Relaxed structures: P-62m CaP(10-10) on Cmce BaB2Se6(001)

2 cells of CaP(10-10) on 2 of BaB2Se6(001), with [1-210] along [010]; the film is strained by +0.9% and −1.1% in the plane and +0.1% along its normal. The learned potential PET-MAD placed the film on the substrate, for up to three pairs of terminations. DFT then relaxed up to 6 Å on each side of the interface, with the rest of the substrate held and the rest of the film rigid, and the same atoms of each slab alone.

The interface (16 B, 8 Ba, 48 Ca, 48 P and 48 Se atoms), relaxed in r2SCAN+rVV10:
168
Lattice="-4.3375 6.3585 0 -9.3212 -6.3585 0 0 0 57.6" pbc="T T F"
Se -5.186 -2.417 6.504
Se -2.694 3.942 6.504
Se -8.896 -3.186 6.864
Se -9.944 0.757 6.87
Se -3.114 0.757 6.87
Se -6.405 3.172 6.864
B -5.754 -3.843 7.873
B -10.48 -2.409 7.871
B -3.65 -2.409 7.871
B -3.262 2.515 7.873
Ba -6.852 0.021 8.238
Ba -0.023 0.021 8.238
Se -7.522 -3.446 8.793
Se -10.211 -0.619 8.796
Se -3.382 -0.619 8.796
Se -5.031 2.913 8.793
Se -8.679 2.708 9.4
Se -1.85 2.708 9.4
Se -6.39 -0.644 11.631
Se -3.898 5.715 11.631
Se -8.173 -3.853 12.095
Se -9.581 -0.155 12.095
Se -2.752 -0.155 12.095
Se -5.681 2.506 12.095
B -8.262 -5.636 13.069
Ba -4.661 -3.179 13.069
B -7.888 -0.722 13.069
B -1.059 -0.723 13.069
B -5.77 0.723 13.069
Ba -2.169 3.179 13.069
Se -7.978 -2.506 14.043
Se -10.907 0.155 14.043
Se -4.077 0.155 14.043
Se -5.486 3.853 14.043
Se -7.269 0.644 14.507
Se -0.439 0.644 14.507
Se -5.1 -2.535 16.78
Se -2.608 3.823 16.78
Se -8.738 -3.025 17.244
Se -10.146 0.674 17.244
Se -3.317 0.673 17.244
Se -6.246 3.334 17.244
B -5.72 -3.902 18.218
B -10.431 -2.457 18.218
B -3.602 -2.457 18.218
Ba -6.829 0 18.218
Ba 0 0 18.218
B -3.228 2.457 18.218
Se -7.413 -3.334 19.192
Se -10.342 -0.673 19.192
Se -3.512 -0.673 19.192
Se -4.921 3.025 19.192
Se -8.559 2.535 19.657
Se -1.73 2.535 19.657
Se -6.661 -0.329 21.888
Se -4.022 5.694 22.065
Se -8.4 -3.778 22.389
Se -2.86 -0.351 22.539
Se -9.86 -0.292 22.567
Se -5.054 2.561 22.623
Ba -5.238 -3.098 22.735
B -8.425 -5.507 23.303
B -8.064 -0.436 23.441
B -5.798 0.866 23.361
B -1.139 -0.761 23.511
Ba -11.311 -3.136 23.762
Se -7.538 1.304 24.353
Se -4.433 -0.291 24.46
Se -11.228 0.257 24.525
Se -5.325 3.913 24.612
Se -7.758 -2.015 24.79
Se -0.63 0.647 25.037
Ca -7.867 -3.997 26.842
Ca -2.957 -0.569 26.878
P -7.528 -1.049 26.969
Ca -3.506 4.937 26.973
P -10.464 -2.918 27.057
P -5.71 0.155 27.122
Ca -8.024 1.709 27.147
P -2.987 2.211 27.088
P -10.243 1.775 29.019
Ca -9.662 -1.109 29.091
P -12.111 0.532 29.074
Ca -4.936 2.111 29.149
P -7.39 3.733 29.065
P -5.556 5.016 29.09
Ca -5.775 -1.712 29.192
Ca -1.2 1.579 29.19
Ca -8.149 1.762 31.133
Ca -3.49 4.946 31.146
P -7.613 -1.07 31.295
P -5.708 0.219 31.341
Ca -7.602 -4.066 31.446
P -10.373 -2.936 31.36
P -2.956 2.125 31.37
Ca -2.926 -0.866 31.459
Ca -9.762 -0.882 33.36
Ca -5.102 2.297 33.36
P -12.536 0.222 33.512
P -9.782 2.11 33.506
P -7.876 3.401 33.512
P -5.121 5.289 33.506
Ca -5.982 -1.414 33.663
Ca -1.322 1.765 33.663
Ca -7.455 -4.272 35.712
P -9.93 -2.641 35.71
P -8.051 -1.391 35.714
Ca -2.794 -1.093 35.712
P -5.27 0.538 35.71
Ca -8.009 1.538 35.712
P -3.391 1.788 35.714
Ca -3.348 4.717 35.712
Ca -5.982 -1.414 37.762
Ca -1.321 1.765 37.762
P -12.536 0.221 37.916
P -9.781 2.111 37.913
P -7.875 3.401 37.916
P -5.121 5.29 37.913
Ca -9.764 -0.883 38.063
Ca -5.103 2.297 38.063
Ca -7.594 -4.061 39.97
Ca -2.933 -0.882 39.97
P -10.368 -2.958 40.122
P -7.613 -1.07 40.116
P -5.707 0.222 40.122
P -2.953 2.11 40.116
Ca -8.151 1.765 40.272
Ca -3.491 4.944 40.272
Ca -5.84 -1.641 42.321
Ca -9.623 -1.093 42.321
P -12.099 0.538 42.319
Ca -1.179 1.538 42.321
P -10.22 1.788 42.323
Ca -4.963 2.087 42.321
P -7.439 3.717 42.319
P -5.559 4.968 42.323
Ca -8.151 1.765 44.372
Ca -3.49 4.944 44.372
P -10.367 -2.958 44.525
P -7.613 -1.069 44.522
P -5.706 0.222 44.525
P -2.952 2.111 44.522
Ca -7.595 -4.062 44.672
Ca -2.934 -0.883 44.672
Ca -9.762 -0.882 46.579
Ca -5.102 2.297 46.579
P -12.536 0.222 46.731
P -9.782 2.11 46.725
P -7.876 3.401 46.731
P -5.121 5.289 46.725
Ca -5.976 -1.427 46.869
Ca -1.316 1.752 46.869
Ca -7.427 -4.307 48.935
Ca -2.766 -1.128 48.935
Ca -7.989 1.522 48.866
Ca -3.328 4.701 48.866
P -9.906 -2.67 48.994
P -8.048 -1.399 48.996
P -5.245 0.509 48.994
P -3.388 1.781 48.996
Ca -5.87 -1.587 50.847
Ca -1.21 1.592 50.847
Ca -9.934 -0.638 51.105
P -12.55 0.152 51.068
P -9.721 2.087 51.062
Ca -5.273 2.542 51.105
P -7.889 3.332 51.068
P -5.06 5.266 51.062

The strained slab of P-62m CaP(10-10) alone (48 Ca and 48 P atoms), relaxed in r2SCAN+rVV10:
96
Lattice="-4.3375 6.3585 0 -9.3212 -6.3585 0 0 0 38.4" pbc="T T F"
Ca -7.772 -3.801 7.12
P -10.371 -3.003 7.138
P -7.57 -1.09 7.142
Ca -3.111 -0.622 7.12
P -5.71 0.177 7.138
P -2.909 2.09 7.142
Ca -8.023 1.573 7.379
Ca -3.362 4.752 7.379
P -12.078 0.521 9.215
P -10.225 1.786 9.213
P -7.418 3.7 9.214
P -5.564 4.965 9.213
Ca -5.844 -1.622 9.328
Ca -9.586 -1.142 9.267
Ca -1.183 1.557 9.328
Ca -4.925 2.037 9.267
Ca -8.148 1.757 11.326
Ca -3.488 4.936 11.326
P -10.37 -2.953 11.515
P -7.613 -1.072 11.516
P -5.709 0.226 11.515
P -2.953 2.107 11.516
Ca -7.594 -4.062 11.62
Ca -2.933 -0.883 11.62
Ca -9.761 -0.885 13.534
Ca -5.101 2.294 13.534
P -12.535 0.218 13.686
P -9.781 2.107 13.68
P -7.875 3.398 13.686
P -5.12 5.286 13.68
Ca -5.981 -1.417 13.836
Ca -1.321 1.762 13.836
Ca -7.453 -4.275 15.886
P -9.929 -2.644 15.884
P -8.05 -1.394 15.888
Ca -2.793 -1.096 15.886
P -5.269 0.535 15.884
Ca -8.008 1.535 15.886
P -3.389 1.785 15.888
Ca -3.347 4.714 15.886
Ca -5.981 -1.418 17.936
Ca -1.32 1.762 17.936
P -12.534 0.218 18.09
P -9.78 2.107 18.087
P -7.874 3.398 18.09
P -5.12 5.287 18.087
Ca -9.763 -0.886 18.236
Ca -5.102 2.293 18.236
Ca -7.593 -4.064 20.143
Ca -2.932 -0.885 20.143
P -10.366 -2.961 20.296
P -7.612 -1.073 20.29
P -5.706 0.218 20.296
P -2.951 2.107 20.29
Ca -8.15 1.762 20.446
Ca -3.489 4.941 20.446
Ca -5.839 -1.644 22.495
Ca -9.622 -1.096 22.495
P -12.098 0.535 22.493
Ca -1.178 1.535 22.495
P -10.219 1.785 22.497
Ca -4.962 2.083 22.495
P -7.437 3.714 22.493
P -5.558 4.964 22.497
Ca -8.15 1.762 24.545
Ca -3.489 4.941 24.545
P -10.366 -2.961 24.699
P -7.612 -1.072 24.696
P -5.705 0.218 24.699
P -2.951 2.107 24.696
Ca -7.594 -4.065 24.846
Ca -2.933 -0.886 24.846
Ca -9.761 -0.885 26.753
Ca -5.101 2.294 26.753
P -12.535 0.218 26.905
P -9.781 2.107 26.899
P -7.875 3.398 26.905
P -5.12 5.286 26.899
Ca -5.975 -1.43 27.043
Ca -1.315 1.749 27.043
Ca -7.988 1.518 29.04
Ca -3.327 4.698 29.04
Ca -7.426 -4.31 29.109
Ca -2.765 -1.131 29.109
P -9.905 -2.674 29.168
P -8.047 -1.402 29.17
P -5.244 0.506 29.168
P -3.386 1.778 29.17
Ca -5.869 -1.59 31.021
Ca -1.209 1.589 31.021
P -12.549 0.149 31.241
P -9.72 2.084 31.236
P -7.888 3.328 31.241
P -5.059 5.263 31.236
Ca -9.933 -0.641 31.279
Ca -5.272 2.538 31.279
